Relaxed structures from a DFT study of the reaction In-O + H2O → In-OH + H-O of one molecule with one In-O bond in amorphous InGaZnO4

They can include metastable forms, forms that only their symmetry keeps from distorting, and reference structures, such as a clean host or a free molecule. Many lattices were held, and may come from another functional. Learned potentials proposed many of the starting structures, and made any amorphous part.

A cell of the film with the gas or its products, at a minimum along the reaction's path (15 Ga, 2 H, 15 In, 61 O and 15 Zn atoms), relaxed in r2SCAN+rVV10:
108
Lattice="10.9419 -0.1545 -0.3054 -0.1543 10.8275 0.1585 -0.3011 0.157 10.7519" pbc="T T T"
Zn 6.891 0.853 -0.064
In 5.24 5.521 0.078
O 7.417 9.802 0.102
O 1.782 9.458 0.376
O 0.244 3.629 0.558
Zn 5.573 8.682 0.617
H 9.952 7.227 0.698
O -0.088 7.751 0.743
Ga 3.1 0.05 0.764
O 1.911 5.886 0.761
In 10.109 1.333 0.938
O 8.485 7.202 1.023
O 4.298 7.167 1.148
O 2.924 1.981 1.189
O 4.665 10.373 1.201
O 6.267 1.92 1.406
Ga 4.662 2.844 1.434
O 9.904 10.158 1.483
O 9.051 3.18 1.587
Ga 8.366 9.126 1.666
O 4.805 4.607 2.133
In 0.579 9.048 2.315
In 3.031 6.097 2.55
O 6.664 8.983 2.469
In 0.069 4.183 2.574
Zn 7.695 2.555 2.745
O 2.102 10.577 2.726
In 5.795 0.112 2.785
Ga 8.766 6.589 2.811
O 0.204 2.081 3.111
In 2.321 1.772 3.201
O 1.923 7.75 3.241
O 9.534 8.264 3.192
O 7.702 0.67 3.395
O 4.454 1.766 3.39
O 2.073 4.304 3.382
O 10.07 5.467 3.368
O 7.085 6.369 3.463
Ga 5.733 5.052 3.712
Ga 6.084 7.975 3.912
O 4.649 6.697 4.012
O 6.817 3.608 4.066
Zn 2.859 9.223 4.081
O 4.75 9.509 4.384
In 10.73 1.84 4.944
Zn 10.327 8.931 4.895
In 5.459 2.409 5.113
Ga 8.173 0.489 5.239
O 2.034 1.972 5.245
O 4.54 4.349 5.197
O 9.744 10.695 5.193
Zn 10.281 5.68 5.321
O 8.755 2.327 5.367
O 1.443 9.542 5.446
In 2.404 4.097 5.515
O 6.86 8.33 5.578
O 6.318 0.558 5.735
O 0.262 4.114 5.885
Zn 4.172 6.635 5.858
O 8.406 5.464 6.094
O 10.548 7.425 6.165
Ga 5.106 9.761 6.268
O 2.384 6.028 6.422
Ga 8.205 3.676 6.485
In 1.916 0.365 6.639
Ga 7.371 6.904 6.633
O 3.859 8.298 6.837
O 3.986 0.234 6.904
O 6.488 3.108 6.978
In 1.686 7.989 6.98
O 5.693 6.316 7.241
Zn 5.166 4.48 7.279
O 8.337 0.32 7.422
O 0.331 1.595 7.374
O 3.47 3.582 7.52
Zn 6.668 1.255 7.663
Zn 0.17 3.546 7.746
O 9.221 3.356 8.043
O 5.891 9.416 7.977
Zn 10.125 7.517 8.151
O 1.432 9.716 8.236
Zn 2.592 5.245 8.287
O 8.145 7.467 8.266
Zn 9.654 1.365 8.39
Ga 4.914 7.794 8.492
In 7.802 9.543 8.896
Ga 3.995 10.666 8.893
O 0.95 6.976 8.973
O 5.443 1.18 9.103
Zn 3.93 2.525 9.073
O 1.233 4.208 9.157
O 3.734 6.434 9.193
O 9.902 9.227 9.231
O 2.807 0.895 9.616
O 3.913 9.028 9.657
Ga 0.537 10.406 9.684
O 9.473 5.69 9.819
Ga 7.749 6.6 10.024
O 6.074 7.48 10.027
O 8.369 1.691 10.088
O 0.12 1.227 10.195
In 8.57 3.773 10.162
O 6.867 4.965 10.191
Ga 0.363 5.49 10.289
Zn 1.457 2.725 10.443
H 10.273 8.392 10.429
O 4.144 3.766 10.48
In 2.394 7.746 10.456

A cell of the film with the gas or its products, at a minimum along the reaction's path (15 Ga, 2 H, 15 In, 61 O and 15 Zn atoms), relaxed in r2SCAN+rVV10:
108
Lattice="10.9419 -0.1545 -0.3054 -0.1543 10.8275 0.1585 -0.3011 0.157 10.7519" pbc="T T T"
Zn 6.904 0.806 -0.075
In 5.374 5.508 0.09
H 9.746 8.657 0.051
O 7.376 9.757 0.148
O 1.677 9.44 0.371
O 0.255 3.894 0.644
Zn 5.587 8.676 0.62
Ga 3.054 0.012 0.865
O 1.534 6.391 0.917
In 10.086 1.133 1.031
O 4.293 7.089 1.127
O 2.963 1.987 1.232
O 8.376 7.088 1.327
O 9.904 9.877 1.311
O 4.591 10.301 1.314
O 6.275 1.857 1.417
Ga 4.704 2.829 1.465
O 9.103 3.007 1.597
Ga 8.292 8.992 1.74
O 4.814 4.593 2.155
In 0.589 8.896 2.275
In 2.99 6.086 2.517
O 6.597 8.921 2.507
In -0.008 4.103 2.681
In 5.818 0.091 2.82
Zn 7.706 2.489 2.756
O 1.998 10.552 2.753
Ga 8.756 6.546 3.039
In 2.324 1.755 3.22
O 0.205 1.99 3.161
O 7.807 0.563 3.332
O 1.89 7.715 3.317
O 9.587 8.231 3.299
O 4.452 1.738 3.407
O 2.043 4.298 3.386
O 10.005 5.339 3.52
Ga 5.716 5.012 3.754
O 7.086 6.352 3.811
Ga 5.954 7.949 3.923
O 6.795 3.542 4.036
O 4.567 6.645 3.997
Zn 2.805 9.227 4.102
O 4.67 9.497 4.357
Zn 10.365 8.892 4.985
In 5.451 2.364 5.132
Ga 8.197 0.45 5.237
O 4.542 4.303 5.218
O 2.05 1.96 5.258
O 9.781 10.666 5.25
In -0.169 1.938 5.36
O 8.784 2.292 5.362
Zn 10.342 5.561 5.425
In 2.413 4.08 5.537
O 1.442 9.506 5.505
O 6.334 0.504 5.607
O 6.678 8.369 5.588
Zn 4.153 6.617 5.866
O 0.313 4.009 6.03
O 8.459 5.38 6.201
O 10.643 7.325 6.16
Ga 5.161 9.693 6.226
O 2.394 5.987 6.468
Ga 7.337 6.86 6.49
In 2.037 0.32 6.586
Ga 8.254 3.586 6.563
O 4.101 0.292 6.852
O 3.882 8.268 6.855
O 6.504 3.054 6.994
In 1.712 7.972 7.065
O 5.692 6.262 7.205
Zn 5.176 4.427 7.273
O 8.214 0.296 7.396
O 0.506 1.493 7.539
Zn 6.547 1.174 7.64
O 3.479 3.528 7.559
Zn 0.27 3.414 7.916
O 8.179 7.608 7.922
O 5.821 9.444 8.005
O 9.29 3.2 8.093
Zn 10 7.068 8.055
Zn 2.667 5.209 8.312
O 1.906 9.731 8.314
Zn 9.626 1.159 8.457
Ga 4.985 7.74 8.494
O 10.22 9.975 8.603
Ga 3.971 10.56 8.835
In 7.745 9.457 8.855
O 0.947 7.048 8.981
O 5.387 1.126 9.14
Zn 3.924 2.482 9.134
O 3.779 6.42 9.228
H 10.073 9.197 9.196
O 1.286 4.292 9.268
O 9.49 5.669 9.579
Ga 0.906 10.769 9.582
O 2.815 0.829 9.689
O 4.043 8.988 9.751
O 6.224 7.433 9.975
O 9.224 8.243 10.04
O 8.418 1.598 10.131
In 8.664 3.709 10.183
Ga 0.363 5.615 10.331
Ga 7.962 6.681 10.271
O 0.24 1.362 10.443
In 2.432 7.821 10.412
O 4.192 3.768 10.503
O 7.06 4.995 10.471
Zn 1.433 2.906 10.665
